Relaxed structures from a DFT study of Ge on P's site at the P core of the 30° Shockley partial in InP (F-43m)

They can include metastable forms and reference structures, such as a clean host or a free molecule. Learned potentials proposed many of the starting structures, and made any amorphous part.

The defect in the dipole's cell (GeIn288P287, charge -1), relaxed in r2SCAN:
576
Lattice="22.3452 -20.4671 0.9988 21.172 20.4671 -0.9253 0 0 16.707" pbc="T T T"
P 13.005 9.789 -0.404
In 27.55 7.216 -0.256
P 27.514 9.771 -0.257
In 15.432 10.63 -0.274
In 29.909 10.64 -0.341
P 17.899 6.39 -0.228
P 25.144 6.372 -0.196
In 20.316 7.228 -0.192
P 20.286 9.783 -0.207
In 22.699 10.628 -0.202
P 15.467 13.192 -0.248
P 22.699 13.182 -0.161
In 17.891 14.043 -0.17
In 25.105 14.033 -0.196
In 25.219 3.817 -0.136
P 17.967 16.6 -0.075
P 25.128 16.583 -0.112
In 20.391 17.471 -0.053
In 15.858 0.443 0.031
In 22.938 0.414 0.023
P 13.525 -0.481 0.135
In 27.996 -2.98 0.235
In 13.543 -3.034 0.288
P 30.529 -7.225 0.391
P 32.976 -3.739 0.368
In 11.178 -6.577 0.478
In 32.949 -6.319 0.484
P 11.228 -4.066 0.481
P 8.737 -7.288 0.621
In 6.348 -3.018 0.735
In 35.417 -2.926 0.85
P 6.402 -0.472 0.865
In 4.083 0.477 0.998
P 42.965 -0.439 1.104
In 40.572 0.425 1.17
P 4.409 3.013 1.232
P 35.619 -0.394 1.281
In 6.884 3.836 1.327
P 6.914 6.413 1.403
In 35.925 3.885 1.519
P 9.98 -0.658 1.6
P 35.97 6.436 1.558
In 9.357 7.2 1.629
P 11.931 2.933 1.717
P 33.52 3.126 1.689
In 31.147 7.285 1.702
P 31.131 9.83 1.731
In 11.794 10.676 1.665
In 14.322 3.827 1.836
P 14.252 6.388 1.766
P 28.763 6.384 1.827
P 16.658 9.79 1.824
In 26.313 10.625 1.839
In 28.827 3.824 1.887
P 21.526 6.377 1.904
In 16.671 7.231 1.851
In 23.937 7.222 1.893
P 23.905 9.778 1.883
In 19.076 10.635 1.881
P 19.094 13.193 1.921
P 26.307 13.179 1.876
In 21.509 14.047 1.937
P 31.262 -0.453 1.977
P 19.188 2.977 1.954
P 26.428 2.968 1.957
In 21.599 3.822 1.969
P 21.569 16.604 2.031
In 23.982 17.475 2.002
P 24.173 -0.441 2.109
In 12.228 0.418 2.129
In 19.343 0.428 2.133
In 26.574 0.414 2.071
P 16.944 -0.425 2.184
P 19.529 -17.482 2.299
In 21.938 -16.621 2.253
P 22.009 -14.061 2.337
In 24.43 -13.216 2.346
In 21.995 -6.393 2.34
P 21.927 -3.837 2.262
In 17.097 -2.978 2.297
In 24.34 -2.992 2.27
In 33.507 0.66 2.332
In 17.201 -13.193 2.398
P 24.447 -10.653 2.373
P 17.202 -10.639 2.426
In 19.611 -9.794 2.376
In 26.869 -9.806 2.42
P 19.583 -7.238 2.357
P 26.855 -7.245 2.386
In 14.749 -6.402 2.446
P 14.704 -3.846 2.405
P 29.232 -3.837 2.357
In 31.652 -2.951 2.394
In 29.279 -6.396 2.461
In 9.965 -3.103 2.461
P 31.73 -10.683 2.562
In 12.375 -9.82 2.566
P 12.356 -7.272 2.607
P 34.164 -7.214 2.599
In 7.534 -6.429 2.717
In 36.599 -6.396 2.828
P 7.558 -3.885 2.784
In 7.823 0.437 2.792
P 36.66 -3.837 2.92
In 39.107 -3.007 3.019
P 2.982 -0.435 3.103
P 39.371 -0.458 3.239
In 0.596 0.438 3.163
In 36.981 0.374 3.351
Ge 8.16 2.931 3.406
P 37.097 2.958 3.571
P 10.614 6.325 3.73
In 34.775 7.267 3.664
In 10.611 3.722 3.756
In 32.379 3.985 3.805
P 32.345 6.513 3.795
In 13.006 7.233 3.834
P 13.017 9.806 3.772
In 29.926 10.657 3.83
In 27.557 7.235 3.916
P 27.525 9.79 3.919
In 15.437 10.647 3.903
P 15.46 13.209 3.93
P 15.534 2.977 3.975
P 30.035 2.966 3.963
In 17.956 3.818 4.028
In 25.219 3.822 4.037
P 17.891 6.376 3.952
P 25.153 6.378 3.978
In 20.308 7.222 3.987
P 20.287 9.78 3.97
In 22.7 10.63 3.975
P 22.712 13.188 4.015
In 17.884 14.047 4.011
In 25.121 14.044 3.979
In 30.122 0.387 4.106
P 22.817 2.971 4.064
P 17.947 16.603 4.114
P 25.179 16.599 4.065
In 20.368 17.468 4.128
P 27.731 -0.451 4.197
P 20.58 -0.437 4.207
In 15.651 0.431 4.233
In 22.973 0.419 4.188
P 23.133 -17.472 4.337
In 25.567 -16.625 4.344
In 20.717 -2.989 4.345
In 18.317 -16.629 4.396
P 25.636 -14.061 4.436
In 20.8 -13.211 4.43
P 23.208 -7.244 4.435
In 18.376 -6.394 4.448
P 18.316 -3.84 4.378
P 25.562 -3.844 4.378
In 27.983 -2.994 4.419
P 13.214 -0.43 4.359
P 18.39 -14.065 4.473
In 28.068 -13.217 4.503
P 20.814 -10.65 4.462
P 28.091 -10.646 4.519
In 16.002 -9.799 4.525
In 23.23 -9.803 4.458
P 15.974 -7.248 4.516
In 25.627 -6.401 4.463
P 32.99 -3.727 4.543
In 13.469 -2.978 4.471
P 13.603 -10.657 4.621
In 30.52 -9.798 4.63
P 30.533 -7.221 4.568
In 11.113 -6.357 4.668
In 32.953 -6.312 4.659
P 11.055 -3.769 4.679
P 8.733 -7.26 4.795
In 6.418 -3.005 4.925
In 35.458 -2.969 5.021
P 6.714 -0.469 5.002
In 33.595 0.652 5.13
In 4.296 0.431 5.151
P 42.885 -0.441 5.292
In 40.496 0.428 5.372
P 4.416 2.985 5.443
P 35.841 -0.471 5.485
In 6.874 3.812 5.475
P 6.922 6.388 5.608
In 35.952 3.893 5.677
P 35.979 6.442 5.74
In 9.36 7.197 5.775
In 11.792 10.675 5.838
P 11.879 2.902 5.944
P 33.564 3.103 5.862
P 14.238 6.368 5.946
In 31.14 7.297 5.9
P 31.128 9.839 5.912
In 14.29 3.802 6.049
In 28.814 3.83 6.029
P 28.757 6.389 5.999
In 16.66 7.221 6.028
P 16.653 9.782 5.998
In 26.312 10.619 6.016
P 19.195 2.977 6.129
P 26.418 2.969 6.13
In 21.604 3.822 6.144
P 21.529 6.376 6.079
In 23.939 7.22 6.067
P 23.904 9.775 6.06
In 19.073 10.629 6.056
P 19.096 13.187 6.093
P 26.3 13.172 6.059
In 21.51 14.045 6.108
P 31.47 -0.382 6.18
P 21.572 16.602 6.197
In 23.982 17.479 6.161
P 16.965 -0.435 6.278
P 24.146 -0.445 6.301
In 19.359 0.426 6.267
In 26.536 0.415 6.27
In 21.923 -16.618 6.429
P 21.924 -3.839 6.448
P 19.51 -17.48 6.476
P 22.003 -14.058 6.513
In 24.423 -13.206 6.519
P 24.448 -10.644 6.549
P 19.581 -7.237 6.541
In 21.993 -6.395 6.52
P 14.707 -3.856 6.529
P 29.259 -3.814 6.53
In 17.098 -2.986 6.452
In 24.336 -2.995 6.451
In 17.209 -13.19 6.574
P 17.204 -10.636 6.61
In 19.613 -9.793 6.556
In 26.871 -9.797 6.597
P 26.865 -7.234 6.562
In 14.756 -6.41 6.602
In 29.291 -6.378 6.636
In 31.682 -2.906 6.569
In 12.108 0.419 6.56
P 31.729 -10.687 6.737
In 12.375 -9.825 6.701
P 12.359 -7.277 6.694
P 34.161 -7.215 6.777
In 7.531 -6.456 6.908
In 9.924 -3.093 6.908
In 36.595 -6.4 7.018
P 7.531 -3.916 7.004
P 36.647 -3.843 7.128
In 39.087 -2.993 7.209
P 2.995 -0.428 7.199
In 7.669 0.453 7.214
In 0.605 0.437 7.286
P 39.312 -0.441 7.463
In 36.921 0.451 7.607
P 8.08 2.968 7.613
P 9.929 -0.62 7.732
P 37.097 3.006 7.761
In 34.762 7.279 7.839
In 10.55 3.736 7.94
P 10.572 6.321 7.906
P 13.004 9.789 7.948
In 32.365 3.902 7.952
P 32.353 6.456 7.96
In 12.991 7.213 8.008
In 29.911 10.639 8.014
P 29.999 3 8.127
P 17.899 6.39 8.128
In 27.55 7.217 8.098
P 20.287 9.784 8.148
P 27.515 9.772 8.098
In 15.432 10.63 8.079
P 15.466 13.193 8.106
In 30.176 0.452 8.209
P 15.572 2.978 8.155
P 22.814 2.968 8.245
In 17.978 3.838 8.204
In 25.219 3.818 8.218
P 25.144 6.373 8.158
In 20.316 7.229 8.163
In 22.7 10.63 8.152
P 22.701 13.185 8.193
In 17.89 14.042 8.184
In 25.108 14.037 8.156
P 25.132 16.59 8.242
P 27.782 -0.435 8.342
P 17.963 16.6 8.279
In 20.387 17.47 8.302
P 20.534 -0.432 8.391
In 15.858 0.443 8.387
In 22.938 0.414 8.376
P 23.116 -17.474 8.514
In 25.539 -16.616 8.51
In 20.7 -2.984 8.522
P 13.522 -0.48 8.489
In 18.328 -16.62 8.582
P 25.629 -14.055 8.607
In 20.802 -13.207 8.609
P 20.819 -10.647 8.639
In 23.234 -9.8 8.635
P 23.215 -7.241 8.611
In 18.363 -6.389 8.626
In 25.633 -6.393 8.637
P 18.293 -3.833 8.556
P 25.575 -3.836 8.552
In 13.547 -3.033 8.643
In 27.996 -2.98 8.588
P 18.393 -14.059 8.653
In 28.059 -13.209 8.674
P 28.087 -10.642 8.699
In 15.986 -9.795 8.702
P 15.955 -7.238 8.696
P 30.529 -7.226 8.746
P 32.975 -3.74 8.723
P 13.576 -10.632 8.797
In 30.518 -9.803 8.804
In 11.177 -6.566 8.834
In 32.948 -6.32 8.838
P 11.226 -4.051 8.838
P 8.74 -7.289 8.977
In 6.348 -3.002 9.092
In 35.416 -2.927 9.203
P 6.395 -0.442 9.224
In 4.061 0.47 9.352
P 42.957 -0.44 9.461
In 40.565 0.424 9.526
P 35.62 -0.396 9.635
P 4.401 3.006 9.606
In 6.86 3.832 9.675
P 6.916 6.393 9.781
In 35.923 3.883 9.87
P 35.969 6.435 9.91
P 9.974 -0.635 9.977
P 33.519 3.124 10.042
In 9.357 7.2 9.969
In 11.792 10.67 10.018
P 11.894 2.923 10.077
P 14.243 6.383 10.118
In 31.148 7.282 10.056
P 31.133 9.827 10.084
In 14.302 3.825 10.201
In 28.828 3.824 10.24
P 28.764 6.384 10.18
In 16.667 7.227 10.205
In 23.938 7.224 10.247
P 16.654 9.786 10.178
P 23.906 9.779 10.237
In 19.073 10.633 10.235
In 26.314 10.627 10.193
P 26.307 13.182 10.23
P 31.262 -0.454 10.329
P 19.191 2.976 10.312
P 26.429 2.968 10.309
In 21.601 3.823 10.324
P 21.527 6.377 10.258
P 19.093 13.191 10.275
In 21.508 14.045 10.291
In 26.575 0.414 10.423
P 21.568 16.602 10.385
In 23.98 17.471 10.357
P 16.948 -0.428 10.537
P 24.174 -0.44 10.461
In 12.243 0.413 10.492
In 19.347 0.426 10.487
In 21.923 -16.618 10.612
P 21.927 -3.837 10.614
In 24.34 -2.991 10.622
P 19.518 -17.483 10.657
P 22.002 -14.059 10.693
In 24.42 -13.209 10.698
P 24.442 -10.648 10.728
In 19.61 -9.794 10.728
P 19.583 -7.238 10.709
P 26.853 -7.24 10.741
In 21.994 -6.392 10.691
P 29.231 -3.838 10.71
In 17.102 -2.981 10.65
In 31.651 -2.951 10.747
In 33.508 0.657 10.685
In 17.2 -13.194 10.75
P 17.202 -10.639 10.778
In 26.863 -9.799 10.775
In 14.753 -6.405 10.798
In 29.278 -6.396 10.815
P 14.71 -3.85 10.757
In 9.962 -3.1 10.821
P 31.725 -10.687 10.916
In 12.377 -9.823 10.917
P 12.359 -7.274 10.956
P 34.162 -7.219 10.954
In 7.535 -6.434 11.07
P 7.56 -3.885 11.13
In 36.596 -6.4 11.182
In 7.821 0.433 11.155
P 36.657 -3.84 11.274
In 39.104 -3.009 11.374
P 2.975 -0.438 11.461
In 0.587 0.436 11.52
P 39.367 -0.46 11.595
In 36.977 0.373 11.707
P 8.137 2.929 11.739
P 37.091 2.958 11.926
In 34.775 7.264 12.017
In 10.594 3.72 12.108
P 10.582 6.307 12.085
P 32.346 6.511 12.149
P 13.004 9.786 12.127
In 32.38 3.982 12.159
In 12.997 7.209 12.189
In 29.928 10.654 12.183
P 15.529 2.971 12.326
P 30.035 2.966 12.316
P 17.889 6.375 12.305
P 25.154 6.378 12.332
In 20.307 7.222 12.34
In 27.558 7.235 12.27
P 20.287 9.781 12.324
P 27.526 9.79 12.272
In 15.429 10.635 12.256
In 22.701 10.633 12.329
P 15.455 13.199 12.283
In 25.127 14.053 12.333
P 22.821 2.97 12.417
In 17.954 3.817 12.382
In 25.222 3.822 12.39
P 22.716 13.192 12.368
In 17.88 14.041 12.365
P 25.192 16.613 12.416
P 27.732 -0.451 12.55
In 22.976 0.419 12.541
In 30.123 0.387 12.458
P 17.944 16.599 12.468
In 20.366 17.465 12.482
P 20.584 -0.439 12.56
In 15.66 0.425 12.587
P 23.125 -17.472 12.693
In 25.549 -16.613 12.7
P 18.318 -3.842 12.732
P 25.561 -3.84 12.731
In 20.72 -2.99 12.699
P 13.224 -0.438 12.715
In 18.308 -16.628 12.752
P 18.385 -14.065 12.827
P 25.626 -14.053 12.79
In 20.794 -13.208 12.785
P 20.81 -10.647 12.816
In 23.225 -9.798 12.811
P 23.205 -7.24 12.789
In 18.378 -6.395 12.801
In 25.624 -6.395 12.816
In 13.476 -2.988 12.824
In 27.983 -2.993 12.773
In 28.054 -13.206 12.859
P 28.088 -10.641 12.872
In 16.003 -9.801 12.878
P 15.976 -7.25 12.87
P 30.532 -7.223 12.922
P 32.989 -3.729 12.897
P 13.604 -10.66 12.972
In 30.518 -9.799 12.985
In 11.117 -6.365 13.017
In 32.952 -6.314 13.013
P 11.061 -3.778 13.027
P 8.735 -7.263 13.147
In 6.436 -2.995 13.262
In 35.456 -2.971 13.376
P 6.74 -0.439 13.351
In 4.297 0.43 13.496
In 33.595 0.649 13.484
P 42.881 -0.443 13.649
In 40.493 0.428 13.728
P 35.84 -0.473 13.841
P 4.443 2.985 13.768
In 6.888 3.815 13.817
P 6.928 6.383 13.94
In 35.95 3.893 14.033
P 35.977 6.442 14.095
In 9.362 7.2 14.147
P 33.564 3.1 14.217
In 11.792 10.671 14.195
P 11.843 2.886 14.288
P 14.229 6.359 14.301
In 31.141 7.295 14.254
P 31.129 9.837 14.265
In 14.272 3.792 14.39
In 28.816 3.829 14.384
P 21.529 6.376 14.432
P 28.758 6.388 14.353
In 16.655 7.215 14.381
In 23.94 7.22 14.42
P 16.649 9.777 14.351
P 23.904 9.775 14.413
In 19.07 10.626 14.409
In 26.311 10.619 14.369
P 19.095 13.185 14.446
P 26.299 13.171 14.413
P 31.469 -0.382 14.534
P 19.2 2.975 14.477
P 26.42 2.969 14.484
In 21.608 3.821 14.496
In 21.51 14.045 14.461
P 21.576 16.603 14.548
In 23.987 17.482 14.515
P 16.97 -0.438 14.632
In 19.363 0.424 14.62
In 26.538 0.415 14.625
P 24.148 -0.444 14.655
P 19.505 -17.48 14.829
In 21.915 -16.615 14.784
P 21.924 -3.838 14.803
In 17.1 -2.989 14.806
In 24.336 -2.993 14.807
P 21.997 -14.056 14.866
In 17.207 -13.189 14.93
In 24.414 -13.198 14.875
P 24.444 -10.638 14.901
In 19.611 -9.792 14.912
In 26.865 -9.786 14.947
P 19.58 -7.236 14.897
P 26.862 -7.226 14.913
In 21.992 -6.394 14.876
P 14.709 -3.86 14.884
P 29.258 -3.814 14.883
In 31.681 -2.907 14.924
In 12.103 0.397 14.911
P 17.203 -10.635 14.965
P 12.362 -7.284 15.045
In 14.757 -6.413 14.956
In 29.29 -6.377 14.99
P 31.727 -10.688 15.091
In 12.377 -9.83 15.053
P 34.16 -7.219 15.131
In 7.529 -6.457 15.257
P 7.531 -3.916 15.347
In 9.93 -3.114 15.255
In 36.594 -6.403 15.372
P 36.647 -3.845 15.482
In 39.086 -2.994 15.563
P 3.008 -0.425 15.55
In 0.614 0.438 15.634
In 7.688 0.452 15.589
P 39.312 -0.442 15.819
P 8.084 2.97 15.916
In 36.922 0.452 15.961
P 9.94 -0.648 16.068
P 37.098 3.007 16.116
In 34.762 7.28 16.195
In 10.555 3.733 16.314
In 32.365 3.902 16.306
P 10.573 6.318 16.267
P 32.353 6.456 16.315
In 12.992 7.212 16.369
P 15.576 2.977 16.489
P 29.999 2.999 16.482
In 17.98 3.837 16.547
In 30.176 0.451 16.563
P 22.814 2.968 16.598
P 20.534 -0.432 16.747
P 27.783 -0.435 16.697
P 23.129 -17.473 16.852
In 18.329 -16.619 16.938
In 25.555 -16.615 16.858
P 18.293 -3.832 16.912
P 25.575 -3.836 16.907
In 20.699 -2.984 16.877
P 18.393 -14.058 17.008
P 25.631 -14.053 16.951
In 20.802 -13.206 16.966
In 28.059 -13.203 17.02
P 20.819 -10.646 16.994
P 28.087 -10.636 17.038
In 23.234 -9.799 16.992
P 23.215 -7.24 16.966
In 18.361 -6.389 16.982
In 25.633 -6.393 16.993
In 15.985 -9.794 17.058
P 15.954 -7.238 17.052
P 13.575 -10.631 17.153
In 30.518 -9.801 17.161
